Relaxed structures from a DFT study of CNH2 adsorbed on Ru(10-11)

They can include metastable forms and reference structures, such as a clean host or a free molecule. Learned potentials proposed many of the starting structures, and made any amorphous part.

A slab (CH2NRu56), relaxed in rev-vdW-DF2 with the first 28 atoms held:
60
Lattice="9.7555 0 0 -4.8777 9.4871 0 0 0 22.5" pbc="T T F"
Ru 3.493 0 6
Ru 8.371 1.355 6
Ru 3.493 2.711 6
Ru -1.385 4.066 6
Ru 3.493 5.421 6
Ru -1.385 6.777 6
Ru 3.493 8.132 6
Ru 0.866 0 6.343
Ru 5.743 1.355 6.343
Ru 0.866 2.711 6.343
Ru 5.744 4.066 6.343
Ru 0.866 5.421 6.343
Ru 5.744 6.777 6.343
Ru 0.866 8.132 6.343
Ru 7.241 0 8.058
Ru 2.363 1.355 8.058
Ru 7.241 2.711 8.058
Ru 2.363 4.066 8.058
Ru -2.515 5.421 8.058
Ru 2.363 6.777 8.058
Ru -2.515 8.132 8.058
Ru 4.614 0 8.401
Ru -0.264 1.355 8.401
Ru 4.614 2.711 8.401
Ru -0.264 4.066 8.401
Ru 4.614 5.421 8.401
Ru -0.264 6.777 8.401
Ru 4.614 8.132 8.401
Ru 6.108 1.357 10.131
Ru 1.225 5.421 10.137
Ru 6.107 6.782 10.14
Ru 1.214 0.011 10.159
Ru 1.235 2.715 10.159
Ru 6.112 4.078 10.16
Ru 1.216 8.138 10.152
Ru 3.476 1.36 10.496
Ru -1.394 2.715 10.479
Ru 3.474 4.074 10.451
Ru -1.393 5.433 10.483
Ru 3.48 6.773 10.493
Ru -1.409 8.147 10.491
Ru 3.475 9.483 10.483
Ru 5.007 0.004 12.148
Ru 0.102 1.36 12.148
Ru 0.131 4.074 12.139
Ru 0.123 6.78 12.149
Ru 5.003 8.142 12.145
Ru 5.035 2.749 12.171
Ru 5.015 5.402 12.217
Ru 7.209 1.364 12.422
Ru 7.271 4.077 12.438
Ru -2.55 6.779 12.429
Ru 2.333 8.141 12.424
Ru -2.546 9.483 12.431
Ru 2.374 2.687 12.485
Ru 2.357 5.477 12.452
C 3.686 4.063 13.286
N 3.288 3.486 14.517
H 3.967 2.905 15.015
H 2.675 4.029 15.13

A slab (CH2NRu56), relaxed in rev-vdW-DF2 with the first 28 atoms held:
60
Lattice="9.7555 0 0 -4.8777 9.4871 0 0 0 22.5" pbc="T T F"
Ru 3.493 0 6
Ru 8.371 1.355 6
Ru 3.493 2.711 6
Ru -1.385 4.066 6
Ru 3.493 5.421 6
Ru -1.385 6.777 6
Ru 3.493 8.132 6
Ru 0.866 0 6.343
Ru 5.743 1.355 6.343
Ru 0.866 2.711 6.343
Ru 5.744 4.066 6.343
Ru 0.866 5.421 6.343
Ru 5.744 6.777 6.343
Ru 0.866 8.132 6.343
Ru 7.241 0 8.058
Ru 2.363 1.355 8.058
Ru 7.241 2.711 8.058
Ru 2.363 4.066 8.058
Ru -2.515 5.421 8.058
Ru 2.363 6.777 8.058
Ru -2.515 8.132 8.058
Ru 4.614 0 8.401
Ru -0.264 1.355 8.401
Ru 4.614 2.711 8.401
Ru -0.264 4.066 8.401
Ru 4.614 5.421 8.401
Ru -0.264 6.777 8.401
Ru 4.614 8.132 8.401
Ru 1.229 0.006 10.141
Ru 6.108 4.068 10.131
Ru 1.225 8.132 10.137
Ru 6.094 1.361 10.152
Ru 1.214 2.721 10.158
Ru 1.235 5.426 10.159
Ru 6.112 6.789 10.16
Ru 3.469 1.371 10.491
Ru 8.352 2.706 10.483
Ru 3.476 4.071 10.496
Ru -1.394 5.426 10.479
Ru 3.474 6.785 10.451
Ru -1.393 8.144 10.483
Ru 3.48 9.484 10.493
Ru 5 0.003 12.149
Ru 0.125 1.365 12.145
Ru 5.007 2.715 12.148
Ru 0.102 4.071 12.147
Ru 0.131 6.784 12.139
Ru 5.035 5.46 12.171
Ru 5.015 8.113 12.217
Ru 2.328 0.003 12.429
Ru 7.21 1.365 12.424
Ru 2.332 2.707 12.431
Ru 7.209 4.074 12.423
Ru -2.484 6.787 12.438
Ru 2.374 5.397 12.486
Ru 2.357 8.188 12.452
C 3.687 6.775 13.286
N 3.289 6.196 14.516
H 3.968 5.615 15.014
H 2.674 6.738 15.129

A slab (CH2NRu56), relaxed in rev-vdW-DF2 with the first 28 atoms held:
60
Lattice="9.7555 0 0 -4.8777 9.4871 0 0 0 22.5" pbc="T T F"
Ru 3.493 0 6
Ru 8.371 1.355 6
Ru 3.493 2.711 6
Ru -1.385 4.066 6
Ru 3.493 5.421 6
Ru -1.385 6.777 6
Ru 3.493 8.132 6
Ru 0.866 0 6.343
Ru 5.743 1.355 6.343
Ru 0.866 2.711 6.343
Ru 5.744 4.066 6.343
Ru 0.866 5.421 6.343
Ru 5.744 6.777 6.343
Ru 0.866 8.132 6.343
Ru 7.241 0 8.058
Ru 2.363 1.355 8.058
Ru 7.241 2.711 8.058
Ru 2.363 4.066 8.058
Ru -2.515 5.421 8.058
Ru 2.363 6.777 8.058
Ru -2.515 8.132 8.058
Ru 4.614 0 8.401
Ru -0.264 1.355 8.401
Ru 4.614 2.711 8.401
Ru -0.264 4.066 8.401
Ru 4.614 5.421 8.401
Ru -0.264 6.777 8.401
Ru 4.614 8.132 8.401
Ru 6.094 1.357 10.126
Ru 6.09 4.072 10.15
Ru 6.109 6.779 10.131
Ru 1.215 8.14 10.138
Ru 1.231 0.007 10.153
Ru 1.215 2.712 10.168
Ru 1.217 5.434 10.16
Ru 8.352 0.014 10.455
Ru 3.466 1.372 10.477
Ru 8.358 2.712 10.503
Ru 3.462 4.079 10.487
Ru -1.406 5.417 10.489
Ru 3.468 6.79 10.49
Ru -1.407 8.135 10.477
Ru 4.996 0.003 12.132
Ru 5.001 2.717 12.14
Ru 5.004 5.429 12.137
Ru 0.129 6.799 12.15
Ru 0.13 4.088 12.15
Ru 4.997 8.141 12.175
Ru 0.152 1.37 12.251
Ru 2.397 0 12.43
Ru 7.194 1.37 12.432
Ru 2.371 2.737 12.446
Ru 7.205 4.068 12.422
Ru 2.335 5.433 12.431
Ru -2.552 6.788 12.424
Ru 2.349 8.121 12.499
C 8.642 0.037 13.26
N 9.291 0.631 14.37
H 0.22 0.069 14.884
H 8.765 1.291 14.95

A slab (CH2NRu56), relaxed in rev-vdW-DF2 with the first 28 atoms held:
60
Lattice="9.7555 0 0 -4.8777 9.4871 0 0 0 22.5" pbc="T T F"
Ru 3.493 0 6
Ru 8.371 1.355 6
Ru 3.493 2.711 6
Ru -1.385 4.066 6
Ru 3.493 5.421 6
Ru -1.385 6.777 6
Ru 3.493 8.132 6
Ru 0.866 0 6.343
Ru 5.743 1.355 6.343
Ru 0.866 2.711 6.343
Ru 5.744 4.066 6.343
Ru 0.866 5.421 6.343
Ru 5.744 6.777 6.343
Ru 0.866 8.132 6.343
Ru 7.241 0 8.058
Ru 2.363 1.355 8.058
Ru 7.241 2.711 8.058
Ru 2.363 4.066 8.058
Ru -2.515 5.421 8.058
Ru 2.363 6.777 8.058
Ru -2.515 8.132 8.058
Ru 4.614 0 8.401
Ru -0.264 1.355 8.401
Ru 4.614 2.711 8.401
Ru -0.264 4.066 8.401
Ru 4.614 5.421 8.401
Ru -0.264 6.777 8.401
Ru 4.614 8.132 8.401
Ru 6.108 1.363 10.15
Ru 1.222 0.003 10.154
Ru 1.231 2.721 10.154
Ru 6.104 4.079 10.15
Ru 1.235 5.414 10.16
Ru 6.103 6.784 10.15
Ru 1.226 8.149 10.164
Ru 3.498 4.047 10.446
Ru 8.367 0.013 10.472
Ru 3.472 1.362 10.491
Ru 8.353 2.719 10.487
Ru -1.386 5.426 10.483
Ru 3.47 6.782 10.488
Ru -1.401 8.144 10.477
Ru 4.998 0.044 12.146
Ru 0.14 1.359 12.144
Ru 5.012 2.727 12.143
Ru 0.118 4.043 12.149
Ru 4.995 5.422 12.138
Ru 5.003 8.138 12.144
Ru 0.123 6.795 12.182
Ru 7.223 1.366 12.424
Ru 2.346 2.724 12.433
Ru 7.228 4.087 12.428
Ru -2.545 6.782 12.418
Ru -2.528 9.481 12.429
Ru 2.355 5.415 12.501
Ru 2.344 8.181 12.483
C 1.409 6.661 13.728
N 1.345 6.877 15.055
H 0.601 7.443 15.458
H 2.031 6.475 15.69

A slab (CH2NRu56), relaxed in rev-vdW-DF2 with the first 28 atoms held:
60
Lattice="9.7555 0 0 -4.8777 9.4871 0 0 0 22.5" pbc="T T F"
Ru 3.493 0 6
Ru 8.371 1.355 6
Ru 3.493 2.711 6
Ru -1.385 4.066 6
Ru 3.493 5.421 6
Ru -1.385 6.777 6
Ru 3.493 8.132 6
Ru 0.866 0 6.343
Ru 5.743 1.355 6.343
Ru 0.866 2.711 6.343
Ru 5.744 4.066 6.343
Ru 0.866 5.421 6.343
Ru 5.744 6.777 6.343
Ru 0.866 8.132 6.343
Ru 7.241 0 8.058
Ru 2.363 1.355 8.058
Ru 7.241 2.711 8.058
Ru 2.363 4.066 8.058
Ru -2.515 5.421 8.058
Ru 2.363 6.777 8.058
Ru -2.515 8.132 8.058
Ru 4.614 0 8.401
Ru -0.264 1.355 8.401
Ru 4.614 2.711 8.401
Ru -0.264 4.066 8.401
Ru 4.614 5.421 8.401
Ru -0.264 6.777 8.401
Ru 4.614 8.132 8.401
Ru 6.103 1.355 10.137
Ru 1.229 2.716 10.14
Ru 6.108 6.779 10.131
Ru 1.234 0.012 10.16
Ru 6.094 4.072 10.152
Ru 1.214 5.432 10.159
Ru 1.236 8.136 10.16
Ru 8.352 0.008 10.451
Ru 3.485 1.367 10.483
Ru 8.358 2.708 10.493
Ru 3.469 4.082 10.491
Ru -1.403 5.417 10.484
Ru 3.476 6.782 10.497
Ru -1.394 8.136 10.479
Ru 5.009 0.008 12.139
Ru 5 2.714 12.149
Ru 0.125 4.076 12.145
Ru 5.007 5.426 12.148
Ru 0.102 6.782 12.148
Ru 0.138 1.337 12.216
Ru 5.035 8.17 12.171
Ru 2.394 0.011 12.438
Ru 2.328 2.713 12.429
Ru 7.21 4.075 12.424
Ru 2.332 5.418 12.431
Ru -2.547 6.785 12.422
Ru 7.235 1.411 12.452
Ru 2.374 8.109 12.486
C 3.688 9.486 13.286
N 3.298 8.915 14.522
H 3.981 8.339 15.02
H 2.688 9.462 15.135
